Relaxed structures: NiAl3 with Fe on 2 of 8 Ni sites and In on 12 of 24 Al sites

The cell and atoms relaxed within their starting symmetry. The learned potential PET-MAD chose the sites of any additives.

The crystal (Al12Fe2In12Ni6), relaxed in r2SCAN:
32
Lattice="8.5607 -0.0831 0.0473 -2.7147 8.4033 0.0197 -2.8803 -4.1274 7.558" pbc="T T T"
Al 1.047 3.37 0.423
In -1.323 6.463 0.398
Al 4.494 2.409 0.575
In 3.674 7.364 0.565
Ni 0.75 5.366 1.81
In 0.248 0.611 1.937
In 3.885 -0.276 1.96
Ni 2.494 1.972 1.999
In -1.61 3.867 2.039
Al 3.078 4.422 1.964
Ni 5.135 5.68 1.964
Ni 6.239 1.205 2.066
In 1.339 -1.8 3.427
Al 6.754 -0.904 3.423
Al 4.476 2.345 3.395
Al 0.908 3.261 3.368
Al -3.78 5.1 4.232
In 1.608 6.018 4.168
Al 2.037 0.921 4.331
Al -1.477 1.854 4.258
Fe -2.212 -1.575 5.638
Al -0.154 -0.231 5.646
In 4.604 0.328 5.608
Ni -3.257 2.987 5.567
In -0.928 4.493 5.63
Fe 0.476 2.259 5.652
In 2.738 3.628 5.702
Ni 2.235 -1.206 5.796
Al -1.5 1.797 7.036
In -0.685 -3.179 7.063
Al 1.883 0.81 7.134
In 4.276 -2.272 7.224
